Relaxed surfaces of LiKNa2Si2Ge2 (Pnma)

Miller indices refer to the conventional cell with roughly a = 7.3 Å, b = 9.4 Å, c = 11.5 Å. A slab's termination, or an adsorbate's site, needn't be the most stable one. Unless it was free, the lattice is the bulk crystal's, which may come from another functional.

A (010) slab (16 Ge, 8 K, 8 Li, 16 Na and 16 Si atoms), relaxed in r2SCAN:
64
Lattice="7.3086 0 0 0 11.6539 0 0 0 34.2778" pbc="T T F"
Li 4.067 5.086 7.855
Ge 5.928 6.502 8.708
Na 1.151 8.284 8.708
Ge 2.094 11.15 8.745
Na 4.707 9.415 8.906
Si 3.653 6.759 9.82
K 4.793 1.31 10.042
K 1.036 4.428 10.062
Si 0.07 10.641 10.101
Si 4.918 4.708 10.2
Si 1.19 1.107 10.342
Ge 5.759 6.825 11.178
Ge 2.293 10.739 11.308
Na 1.308 8.018 11.983
Na 5.009 9.662 12.094
Li 3.641 5.824 12.364
Li 0.096 0.01 12.513
Na 2.375 2.166 13.036
Na 6.029 3.613 13.034
Ge 1.375 5.094 13.467
Ge 5.091 0.786 13.617
Si 3.507 4.675 14.715
Si 2.524 6.917 14.741
K 6.145 7.13 14.751
K 2.528 10.395 14.821
Si 7.213 1.19 14.873
Si 6.228 10.608 14.885
Ge 1.376 5.074 15.972
Ge 5.068 0.782 16.124
Na 5.973 3.676 16.548
Na 2.369 2.204 16.58
Li 3.629 5.863 17.066
Li 0.026 0.036 17.212
Na 1.285 8.031 17.698
Na 4.99 9.503 17.73
Ge 5.895 6.609 18.154
Ge 2.279 10.901 18.306
Si 4.735 4.781 19.392
Si 3.75 7.017 19.405
Si 1.13 1.09 19.537
K 4.818 1.303 19.526
K 1.126 4.569 19.457
Si 0.147 10.502 19.563
Ge 5.871 6.613 20.661
Ge 2.279 10.921 20.811
Na 1.279 7.993 21.242
Na 4.934 9.44 21.243
Li 3.559 5.837 21.765
Li 0.013 11.651 21.914
Na 5.954 3.835 22.184
Na 2.346 2.191 22.295
Ge 1.362 4.912 22.97
Ge 5.204 0.998 23.1
Si 2.464 6.934 23.936
Si 6.045 10.535 24.078
Si 3.584 4.814 24.177
K 6.17 7.137 24.236
K 2.618 10.255 24.216
Si 0.001 0.932 24.458
Na 6.256 3.588 25.371
Ge 1.56 5.323 25.532
Ge 5.035 0.675 25.57
Na 2.503 2.457 25.57
Li 6.896 10.913 26.422
